Relaxed crystal structures

LiCaFeF6 (P-31c), relaxed in r2SCAN:
{"group": "P-31c", "cell": {"a": 5.106, "c": 9.815}, "sites": [["Li", "2c", "1/3", "2/3", 0.25], ["Ca", "2b", 0, 0, 0], ["Fe", "2d", "2/3", "1/3", 0.25], ["F", "12i", 0.0109, 0.3615, 0.6395]]}

LiCaFeF6 (P42/m), relaxed in r2SCAN:
{"group": "P4_2/m", "cell": {"a": 5.374, "c": 8.214}, "sites": [["Li", "2f", 0.5, 0.5, 0.25], ["Ca", "2e", 0, 0, 0.25], ["Fe", "2d", 0.5, 0, 0], ["F", "4j", 0.1855, 0.1715, 0], ["F", "8k", 0.3544, 0.7902, 0.1668]]}

CaNiF6 (P42/m), no spin, relaxed in r2SCAN:
{"group": "P4_2/m", "cell": {"a": 5.132, "c": 8.28}, "sites": [["Ca", "2e", 0, 0, 0.25], ["Ni", "2d", 0.5, 0, 0], ["F", "4j", 0.1992, 0.1756, 0], ["F", "8k", 0.3659, 0.7985, 0.1526]]}

LiCaFeF6 (P42nm), relaxed in r2SCAN:
{"group": "P4_2nm", "cell": {"a": 4.86, "c": 9.552}, "sites": [["Li", "2a", 0, 0, 0], ["Ca", "2a", 0, 0, 0.3322], ["Fe", "2a", 0, 0, 0.6677], ["F", "4c", 0.2177, 0.2177, 0.1583], ["F", "4c", 0.1982, 0.1982, 0.5227], ["F", "4c", 0.1788, 0.1788, 0.8262]]}

LiCaFeF6 (P1), relaxed in r2SCAN:
{"group": "P1", "cell": {"a": 5.651, "b": 5.576, "c": 4.58, "alpha": 113.44, "beta": 76.78, "gamma": 119.08}, "sites": [["Li", "1a", 0.997, 0.122, 0.347], ["Ca", "1a", 0.6606, 0.3861, 0.1316], ["Fe", "1a", 0.3308, 0.6759, -0.0286], ["F", "1a", 0.2764, 0.4369, 0.2229], ["F", "1a", 0.6562, -0.0039, 0.2111], ["F", "1a", 0.0591, 0.802, 0.2624], ["F", "1a", 0.5696, 0.5095, 0.6985], ["F", "1a", 0.3923, 0.9478, 0.7906], ["F", "1a", 0.0031, 0.3514, 0.7653]]}
